Relaxed structures: Fd-3m TiW(100) [bcc (100)] on Pm-3m TiTc(110)

2 cells of TiW(100) on 3 of TiTc(110), with [011] along [1-10]; the film is strained by +3.3% and −2.6% in the plane and −0.3% along its normal. The learned potential PET-MAD placed the film on the substrate, for up to three pairs of terminations. DFT then relaxed up to 6 Å on each side of the interface, with the rest of the substrate held and the rest of the film rigid, and the same atoms of each slab alone.

The interface (18 Tc, 34 Ti and 16 W atoms), relaxed in r2SCAN+rVV10:
68
Lattice="0 4.3672 0 -9.2641 0 0 0 0 38.4" pbc="T T F"
Tc -7.718 4.365 7.226
Tc -4.63 4.365 7.226
Tc -1.542 4.365 7.226
Ti -9.262 2.178 7.287
Ti -6.174 2.178 7.287
Ti -3.086 2.178 7.287
Tc -7.717 2.183 9.354
Tc -4.629 2.183 9.354
Tc -1.541 2.183 9.354
Ti -9.26 4.366 9.373
Ti -6.172 4.366 9.373
Ti -3.084 4.366 9.373
Ti -6.178 2.183 11.533
Ti -3.09 2.183 11.533
Ti -0.002 2.183 11.533
Tc -7.72 4.367 11.53
Tc -4.632 4.367 11.53
Tc -1.544 4.367 11.53
Tc -7.723 2.182 13.68
Tc -4.62 2.182 13.729
Tc -1.561 2.182 13.729
Ti -6.158 4.365 13.675
Ti -3.09 4.365 13.745
Ti -0.023 4.365 13.675
Ti -6.118 2.181 15.796
Ti -0.064 2.181 15.796
Tc -7.723 4.364 15.817
Ti -3.091 2.179 15.982
Tc -4.606 4.364 15.978
Tc -1.576 4.364 15.978
Tc -7.724 2.18 17.754
Ti -9.18 4.364 17.922
Ti -6.268 4.364 17.922
Ti -3.092 4.36 18.195
Tc -4.772 2.178 18.374
Tc -1.411 2.178 18.374
Ti -7.723 2.174 19.969
Ti -3.092 2.172 20.198
W -5.245 4.356 20.291
W -0.939 4.356 20.291
Ti -5.418 2.171 21.72
Ti -0.766 2.171 21.72
W -7.725 4.356 21.687
W -3.093 4.355 21.787
W -7.725 2.171 23.253
Ti -5.422 4.354 23.299
Ti -0.764 4.354 23.3
W -3.093 2.171 23.362
W -5.42 2.171 24.919
W -0.768 2.171 24.919
Ti -7.725 4.354 24.851
Ti -3.093 4.355 24.929
Ti -7.727 2.171 26.461
Ti -3.095 2.171 26.461
W -5.41 4.355 26.46
W -0.777 4.355 26.46
W -7.727 4.354 28.026
W -3.095 4.354 28.026
Ti -5.409 2.17 28.067
Ti -0.777 2.17 28.067
W -7.725 2.169 29.633
W -3.093 2.169 29.633
Ti -5.41 4.35 29.645
Ti -0.778 4.35 29.645
W -5.401 2.167 30.963
W -0.769 2.167 30.963
Ti -7.732 4.358 31.216
Ti -3.1 4.358 31.216

The strained slab of Fd-3m TiW(100) [bcc (100)] alone (16 Ti and 16 W atoms), relaxed in r2SCAN+rVV10:
32
Lattice="0 4.3672 0 -9.2641 0 0 0 0 25.6" pbc="T T F"
Ti -7.731 2.164 7.327
Ti -3.095 2.164 7.326
W -5.412 4.349 7.593
W -0.777 4.349 7.593
Ti -5.412 2.166 8.831
Ti -0.78 2.165 8.833
W -7.728 4.349 8.878
W -3.096 4.349 8.876
W -7.728 2.165 10.429
W -3.096 2.165 10.427
Ti -5.413 4.349 10.415
Ti -0.781 4.349 10.415
Ti -7.728 4.349 12.04
Ti -3.096 4.349 12.039
W -5.412 2.166 12.056
W -0.78 2.166 12.056
Ti -7.729 2.165 13.584
Ti -3.097 2.165 13.584
W -5.412 4.349 13.583
W -0.78 4.349 13.583
W -7.729 4.348 15.149
W -3.097 4.348 15.149
Ti -5.411 2.164 15.19
Ti -0.779 2.164 15.19
W -7.727 2.163 16.756
W -3.095 2.163 16.756
Ti -5.413 4.345 16.768
Ti -0.78 4.345 16.768
W -5.403 2.161 18.086
W -0.771 2.161 18.086
Ti -7.734 4.352 18.339
Ti -3.102 4.352 18.339
